Relaxed structures from a DFT study of these cases:
- the reaction Hacac → acac* + H* (by O-H scission; Hacac = acetylacetone (enol)) on bare W(110)
- the reaction Hacac → C5H7O2* + H* (by C-H scission; Hacac = acetylacetone (enol)) on bare W(110)
- acetylacetone (enol) adsorbed on bare W(110)

They can include metastable forms and reference structures, such as a clean host or a free molecule. Learned potentials proposed many of the starting structures, and made any amorphous part.

A slab (C5H8O2W64), relaxed in r2SCAN+rVV10 with the first 32 atoms held:
79
Lattice="10.9511 0 0 -3.6504 10.3248 0 0 0 27.5" pbc="T T F"
W 0.913 1.291 6
W 3.65 1.291 6
W 6.388 1.291 6
W 9.126 1.291 6
W 0 3.872 6
W 2.738 3.872 6
W 5.476 3.872 6
W 8.213 3.872 6
W -0.913 6.453 6
W 1.825 6.453 6
W 4.563 6.453 6
W 7.301 6.453 6
W -1.825 9.034 6
W 0.913 9.034 6
W 3.65 9.034 6
W 6.388 9.034 6
W 0 0 8.235
W 2.738 0 8.235
W 5.476 0 8.235
W 8.213 0 8.235
W -0.913 2.581 8.235
W 1.825 2.581 8.235
W 4.563 2.581 8.235
W 7.301 2.581 8.235
W -1.825 5.162 8.235
W 0.913 5.162 8.235
W 3.65 5.162 8.235
W 6.388 5.162 8.235
W -2.738 7.744 8.235
W 0 7.744 8.235
W 2.738 7.744 8.235
W 5.476 7.744 8.235
W 0.896 1.3 10.478
W 3.654 1.286 10.469
W 6.403 1.278 10.495
W 9.125 1.303 10.503
W 0.005 3.884 10.464
W 2.736 3.873 10.47
W 5.489 3.863 10.478
W 8.222 3.871 10.477
W -0.91 6.46 10.477
W 1.825 6.452 10.482
W 4.564 6.451 10.469
W 7.301 6.454 10.469
W -1.835 9.042 10.471
W 0.908 9.035 10.474
W 3.636 9.029 10.466
W 6.374 9.046 10.481
W 2.731 0.006 12.6
W 1.831 2.592 12.616
W 4.527 2.603 12.606
W -1.823 5.175 12.621
W 0.908 5.17 12.634
W 3.65 5.165 12.647
W 6.391 5.175 12.63
W -0.01 7.747 12.637
W 2.736 7.726 12.619
W 5.468 7.712 12.623
W 8.204 7.728 12.617
W -0.899 2.615 12.706
W 1.816 10.32 12.682
W 4.549 10.263 12.742
W 7.292 10.318 12.707
W 7.25 2.614 12.771
C 9.704 0.714 14.615
H -2.883 9.977 14.56
H 4.978 0.358 14.686
C 7.175 0.897 14.714
O 9.82 2.156 14.84
O 7.274 2.285 14.756
C 8.387 0.146 14.923
H 8.894 2.458 15.065
C 10.868 0.004 15.249
C 5.917 0.347 15.325
H 4.7 9.582 15.541
H 2.402 9.656 15.691
H 6.908 9.421 15.764
H 0.436 0.689 15.921
H 5.603 1.009 16.137

A slab (C5H8O2W64), relaxed in r2SCAN+rVV10 with the first 32 atoms held:
79
Lattice="10.9511 0 0 -3.6504 10.3248 0 0 0 27.5" pbc="T T F"
W 0.913 1.291 6
W 3.65 1.291 6
W 6.388 1.291 6
W 9.126 1.291 6
W 0 3.872 6
W 2.738 3.872 6
W 5.476 3.872 6
W 8.213 3.872 6
W -0.913 6.453 6
W 1.825 6.453 6
W 4.563 6.453 6
W 7.301 6.453 6
W -1.825 9.034 6
W 0.913 9.034 6
W 3.65 9.034 6
W 6.388 9.034 6
W 0 0 8.235
W 2.738 0 8.235
W 5.476 0 8.235
W 8.213 0 8.235
W -0.913 2.581 8.235
W 1.825 2.581 8.235
W 4.563 2.581 8.235
W 7.301 2.581 8.235
W -1.825 5.162 8.235
W 0.913 5.162 8.235
W 3.65 5.162 8.235
W 6.388 5.162 8.235
W -2.738 7.744 8.235
W 0 7.744 8.235
W 2.738 7.744 8.235
W 5.476 7.744 8.235
W 4.555 6.437 10.449
W 7.28 6.433 10.447
W 0.922 1.298 10.47
W 3.657 1.288 10.483
W 6.394 1.283 10.47
W 9.138 1.275 10.49
W 0.003 3.874 10.468
W 2.74 3.874 10.48
W 5.474 3.859 10.475
W 8.216 3.865 10.456
W -0.923 6.465 10.477
W 1.822 6.457 10.479
W -1.835 9.045 10.503
W 0.913 9.038 10.476
W 3.662 9.023 10.49
W 6.399 9.028 10.526
W -0.88 2.63 12.614
W 1.848 2.609 12.618
W 4.574 2.585 12.642
W 7.334 2.579 12.627
W 6.397 5.138 12.603
W -1.824 5.17 12.623
W 0.917 5.169 12.648
W 3.66 5.178 12.622
W 0.032 7.737 12.643
W 2.723 7.749 12.642
W 1.843 10.32 12.636
W 8.209 0.059 12.695
W 5.478 7.701 12.719
W 8.224 7.675 12.733
W -0.897 10.318 12.651
W 0.017 0.097 12.75
O 5.834 10.101 14.318
O -2.493 9.881 14.616
C 5.642 8.731 14.69
C 6.882 7.952 14.758
C -2.665 8.412 14.77
H 6.763 7.029 15.318
H 0.851 0.063 15.391
H 3.737 9.098 15.593
H -0.733 8.174 15.67
C 4.68 8.605 15.839
H -1.843 6.826 15.938
C -1.776 7.912 15.872
H 4.474 7.553 16.043
H 5.093 9.066 16.745
H -2.065 8.337 16.844

A slab (C5H8O2W64), relaxed in r2SCAN+rVV10 with the first 32 atoms held:
79
Lattice="10.9511 0 0 -3.6504 10.3248 0 0 0 27.5" pbc="T T F"
W 0.913 1.291 6
W 3.65 1.291 6
W 6.388 1.291 6
W 9.126 1.291 6
W 0 3.872 6
W 2.738 3.872 6
W 5.476 3.872 6
W 8.213 3.872 6
W -0.913 6.453 6
W 1.825 6.453 6
W 4.563 6.453 6
W 7.301 6.453 6
W -1.825 9.034 6
W 0.913 9.034 6
W 3.65 9.034 6
W 6.388 9.034 6
W 0 0 8.235
W 2.738 0 8.235
W 5.476 0 8.235
W 8.213 0 8.235
W -0.913 2.581 8.235
W 1.825 2.581 8.235
W 4.563 2.581 8.235
W 7.301 2.581 8.235
W -1.825 5.162 8.235
W 0.913 5.162 8.235
W 3.65 5.162 8.235
W 6.388 5.162 8.235
W -2.738 7.744 8.235
W 0 7.744 8.235
W 2.738 7.744 8.235
W 5.476 7.744 8.235
W 0.916 1.29 10.469
W 3.651 1.293 10.482
W 6.392 1.288 10.48
W 9.123 1.29 10.467
W -0.007 3.878 10.471
W 2.736 3.874 10.471
W 5.475 3.859 10.466
W 8.199 3.877 10.489
W 4.573 6.449 10.48
W -0.925 6.464 10.492
W 1.826 6.453 10.469
W 7.313 6.455 10.492
W -1.816 9.046 10.462
W 0.917 9.036 10.481
W 3.656 9.032 10.467
W 6.408 9.019 10.484
W 0.008 0.008 12.616
W -0.886 2.559 12.608
W 1.824 2.58 12.643
W 4.546 2.575 12.617
W 0.932 5.171 12.629
W 3.628 5.156 12.631
W 2.746 7.734 12.624
W 0.011 7.757 12.627
W -0.903 10.319 12.632
W 1.831 10.32 12.641
W 4.574 10.31 12.607
W 7.304 2.571 12.679
W -1.768 5.113 12.699
W 6.343 5.132 12.726
W 5.47 7.737 12.663
W -2.729 7.77 12.802
C 6.65 6.94 14.646
C 7.499 4.543 14.714
H 7.747 2.314 14.766
O 8.842 5.066 14.827
O 7.984 7.401 14.767
C 6.447 5.497 14.909
H 8.717 6.054 15.039
H 5.867 8.86 15.311
C 7.385 3.198 15.367
H 4.677 7.537 15.402
H 5.598 5.219 15.521
C 5.732 7.798 15.516
H 6.362 2.997 15.676
H 8.056 3.155 16.231
H 6.019 7.612 16.558

A slab (C5H8O2W64), relaxed in r2SCAN+rVV10 with the first 32 atoms held:
79
Lattice="10.9511 0 0 -3.6504 10.3248 0 0 0 27.5" pbc="T T F"
W 0.913 1.291 6
W 3.65 1.291 6
W 6.388 1.291 6
W 9.126 1.291 6
W 0 3.872 6
W 2.738 3.872 6
W 5.476 3.872 6
W 8.213 3.872 6
W -0.913 6.453 6
W 1.825 6.453 6
W 4.563 6.453 6
W 7.301 6.453 6
W -1.825 9.034 6
W 0.913 9.034 6
W 3.65 9.034 6
W 6.388 9.034 6
W 0 0 8.235
W 2.738 0 8.235
W 5.476 0 8.235
W 8.213 0 8.235
W -0.913 2.581 8.235
W 1.825 2.581 8.235
W 4.563 2.581 8.235
W 7.301 2.581 8.235
W -1.825 5.162 8.235
W 0.913 5.162 8.235
W 3.65 5.162 8.235
W 6.388 5.162 8.235
W -2.738 7.744 8.235
W 0 7.744 8.235
W 2.738 7.744 8.235
W 5.476 7.744 8.235
W 2.723 3.852 10.442
W 0.914 1.292 10.478
W 3.656 1.281 10.476
W 6.393 1.286 10.467
W 9.123 1.301 10.477
W -0.012 3.875 10.478
W 5.468 3.864 10.473
W 8.191 3.887 10.487
W 1.835 6.446 10.484
W -0.912 6.452 10.462
W 4.564 6.455 10.494
W 7.279 6.464 10.491
W -1.814 9.035 10.471
W 0.935 9.023 10.479
W 3.67 9.019 10.5
W 6.399 9.053 10.454
W 0.008 0.026 12.616
W 5.5 -0.001 12.637
W 8.228 0.037 12.623
W 1.823 2.574 12.609
W 4.572 2.557 12.613
W 7.285 2.599 12.636
W 10.029 2.585 12.647
W 0.869 5.151 12.629
W 9.117 5.175 12.632
W 0.015 7.731 12.628
W -2.69 7.765 12.6
W -0.899 10.32 12.639
W 3.597 5.128 12.662
W 6.322 5.188 12.775
W 2.711 7.75 12.756
W 5.556 7.809 12.768
C 3.293 5.812 14.736
C 4.7 5.367 14.807
C 5.848 6.277 14.765
O 3.075 7.257 14.831
O 5.504 7.642 14.761
H 3.985 7.642 15.043
H 4.85 4.445 15.357
H 1.293 5.377 15.398
H 7.828 6.651 15.519
H 2.449 4.056 15.648
H 7.306 4.968 15.697
C 2.329 5.139 15.678
C 6.974 6.007 15.738
H 2.482 5.495 16.704
H 6.622 6.223 16.755

A slab (C5H8O2W64), relaxed in r2SCAN+rVV10 with the first 32 atoms held:
79
Lattice="10.9511 0 0 -3.6504 10.3248 0 0 0 27.5" pbc="T T F"
W 0.913 1.291 6
W 3.65 1.291 6
W 6.388 1.291 6
W 9.126 1.291 6
W 0 3.872 6
W 2.738 3.872 6
W 5.476 3.872 6
W 8.213 3.872 6
W -0.913 6.453 6
W 1.825 6.453 6
W 4.563 6.453 6
W 7.301 6.453 6
W -1.825 9.034 6
W 0.913 9.034 6
W 3.65 9.034 6
W 6.388 9.034 6
W 0 0 8.235
W 2.738 0 8.235
W 5.476 0 8.235
W 8.213 0 8.235
W -0.913 2.581 8.235
W 1.825 2.581 8.235
W 4.563 2.581 8.235
W 7.301 2.581 8.235
W -1.825 5.162 8.235
W 0.913 5.162 8.235
W 3.65 5.162 8.235
W 6.388 5.162 8.235
W -2.738 7.744 8.235
W 0 7.744 8.235
W 2.738 7.744 8.235
W 5.476 7.744 8.235
W 0.912 1.29 10.482
W 3.652 1.288 10.469
W 6.388 1.292 10.469
W 9.129 1.297 10.477
W -0.005 3.873 10.473
W 2.724 3.867 10.466
W 5.462 3.883 10.481
W 8.203 3.879 10.471
W -0.91 6.449 10.468
W 1.84 6.441 10.495
W 4.562 6.466 10.503
W 7.284 6.463 10.478
W -1.827 9.035 10.47
W 0.926 9.026 10.478
W 3.659 9.033 10.478
W 6.393 9.046 10.464
W 2.737 0.002 12.646
W 5.479 0.011 12.63
W 8.216 0.013 12.621
W 10.946 0.008 12.635
W 1.823 2.563 12.618
W 4.555 2.55 12.623
W 7.291 2.566 12.617
W 10.029 2.584 12.637
W 9.119 5.168 12.6
W -2.733 7.755 12.615
W -0.036 7.764 12.606
W 3.636 5.1 12.742
W 0.903 5.157 12.68
W 6.38 5.157 12.707
W 5.49 7.778 12.707
W 2.686 7.776 12.77
H 7.159 4.813 14.556
C 5.146 5.881 14.615
H 0.423 5.536 14.696
C 2.617 6.057 14.719
O 5.257 7.322 14.841
O 2.713 7.445 14.756
C 3.831 5.308 14.924
H 4.329 7.622 15.064
C 6.313 5.174 15.248
C 1.362 5.505 15.332
H 3.797 4.419 15.541
H 1.493 4.484 15.681
H 6.005 4.271 15.772
H 6.838 5.864 15.909
H 1.06 6.156 16.158

A slab (C5H8O2W64), relaxed in r2SCAN+rVV10 with the first 32 atoms held:
79
Lattice="10.9511 0 0 -3.6504 10.3248 0 0 0 27.5" pbc="T T F"
W 0.913 1.291 6
W 3.65 1.291 6
W 6.388 1.291 6
W 9.126 1.291 6
W 0 3.872 6
W 2.738 3.872 6
W 5.476 3.872 6
W 8.213 3.872 6
W -0.913 6.453 6
W 1.825 6.453 6
W 4.563 6.453 6
W 7.301 6.453 6
W -1.825 9.034 6
W 0.913 9.034 6
W 3.65 9.034 6
W 6.388 9.034 6
W 0 0 8.235
W 2.738 0 8.235
W 5.476 0 8.235
W 8.213 0 8.235
W -0.913 2.581 8.235
W 1.825 2.581 8.235
W 4.563 2.581 8.235
W 7.301 2.581 8.235
W -1.825 5.162 8.235
W 0.913 5.162 8.235
W 3.65 5.162 8.235
W 6.388 5.162 8.235
W -2.738 7.744 8.235
W 0 7.744 8.235
W 2.738 7.744 8.235
W 5.476 7.744 8.235
W 3.658 9.049 10.448
W 0.909 1.291 10.474
W 3.644 1.296 10.459
W 6.388 1.3 10.474
W 9.125 1.291 10.482
W -0.003 3.866 10.476
W 2.717 3.888 10.495
W 5.473 3.874 10.462
W 8.208 3.872 10.475
W -0.895 6.444 10.496
W 1.81 6.456 10.531
W 4.551 6.463 10.486
W 7.294 6.456 10.466
W -1.814 9.02 10.481
W 0.927 9.048 10.454
W 6.391 9.032 10.48
W 5.467 0.027 12.601
W 1.793 2.554 12.624
W 4.538 2.583 12.626
W 7.289 2.58 12.645
W 10.02 2.572 12.637
W 9.084 5.138 12.582
W 6.361 5.166 12.639
W 5.494 7.742 12.64
W 8.181 7.726 12.645
W -0.914 10.317 12.624
W 4.562 10.319 12.621
W 7.298 10.322 12.646
W 3.689 5.102 12.66
W 2.746 7.812 12.711
W 0.882 5.078 12.842
W -0.018 7.794 12.758
O 2.459 5.576 14.234
C 2.644 6.921 14.708
C 0.037 7.143 14.843
C 1.402 7.682 14.78
O 0.077 5.672 14.913
H -0.837 5.367 15.049
H 1.51 8.63 15.299
H 4.558 6.512 15.569
C 3.615 6.989 15.849
H -1.893 7.359 15.767
C -0.861 7.689 15.92
H -0.861 8.779 15.889
H 3.819 8.031 16.1
H 3.212 6.484 16.734
H -0.523 7.36 16.911

A slab (C5H8O2W64), relaxed in r2SCAN+rVV10 with the first 32 atoms held:
79
Lattice="10.9511 0 0 -3.6504 10.3248 0 0 0 27.5" pbc="T T F"
W 0.913 1.291 6
W 3.65 1.291 6
W 6.388 1.291 6
W 9.126 1.291 6
W 0 3.872 6
W 2.738 3.872 6
W 5.476 3.872 6
W 8.213 3.872 6
W -0.913 6.453 6
W 1.825 6.453 6
W 4.563 6.453 6
W 7.301 6.453 6
W -1.825 9.034 6
W 0.913 9.034 6
W 3.65 9.034 6
W 6.388 9.034 6
W 0 0 8.235
W 2.738 0 8.235
W 5.476 0 8.235
W 8.213 0 8.235
W -0.913 2.581 8.235
W 1.825 2.581 8.235
W 4.563 2.581 8.235
W 7.301 2.581 8.235
W -1.825 5.162 8.235
W 0.913 5.162 8.235
W 3.65 5.162 8.235
W 6.388 5.162 8.235
W -2.738 7.744 8.235
W 0 7.744 8.235
W 2.738 7.744 8.235
W 5.476 7.744 8.235
W 0.901 1.304 10.469
W 3.654 1.287 10.467
W 6.401 1.278 10.494
W 9.127 1.301 10.502
W 0.004 3.884 10.461
W 2.739 3.873 10.47
W 5.492 3.863 10.482
W 8.224 3.87 10.481
W 4.564 6.447 10.467
W -0.91 6.462 10.48
W 1.824 6.453 10.479
W 7.3 6.452 10.467
W -1.838 9.043 10.486
W 0.905 9.037 10.48
W 3.635 9.029 10.461
W 6.37 9.036 10.465
W 2.719 0.013 12.637
W 1.824 2.586 12.604
W 4.531 2.594 12.607
W -1.819 5.179 12.62
W 0.91 5.173 12.632
W 3.654 5.163 12.641
W 6.392 5.18 12.632
W 2.738 7.73 12.616
W 5.477 7.73 12.609
W -0.895 2.603 12.704
W 0.012 7.732 12.654
W 8.2 7.734 12.654
W 1.815 10.322 12.675
W 4.558 10.277 12.732
W 7.297 10.316 12.725
W 7.253 2.611 12.777
H -1.247 8.642 13.75
H 5.035 0.39 14.726
C 9.744 0.756 14.715
C 7.223 0.892 14.746
O 7.312 2.279 14.766
C 0.026 0.037 14.949
C 8.445 0.156 14.941
O 9.85 2.177 14.86
H 8.916 2.483 15.06
C 5.971 0.336 15.358
H 0.8 0.64 15.415
H 7.197 9.39 15.417
H 4.765 9.554 15.499
H 2.449 9.63 15.682
H 5.679 0.966 16.204
